Relaxed crystal structures

MnFeSi (P3m1), relaxed in r2SCAN:
{"group": "P3m1", "cell": {"a": 3.91, "c": 4.822}, "sites": [["Mn", "1a", 0, 0, 0], ["Mn", "1b", "1/3", "2/3", 0.1658], ["Fe", "1a", 0, 0, 0.4996], ["Fe", "1c", "2/3", "1/3", 0.823], ["Si", "1b", "1/3", "2/3", 0.671], ["Si", "1c", "2/3", "1/3", 0.3283]]}

MnFeGa2 (Pmmm), relaxed in r2SCAN:
{"group": "Pmmm", "cell": {"a": 2.703, "b": 3.707, "c": 5.383}, "sites": [["Mn", "1a", 0, 0, 0], ["Fe", "1c", 0, 0, 0.5], ["Ga", "2t", 0.5, 0.5, 0.2538]]}
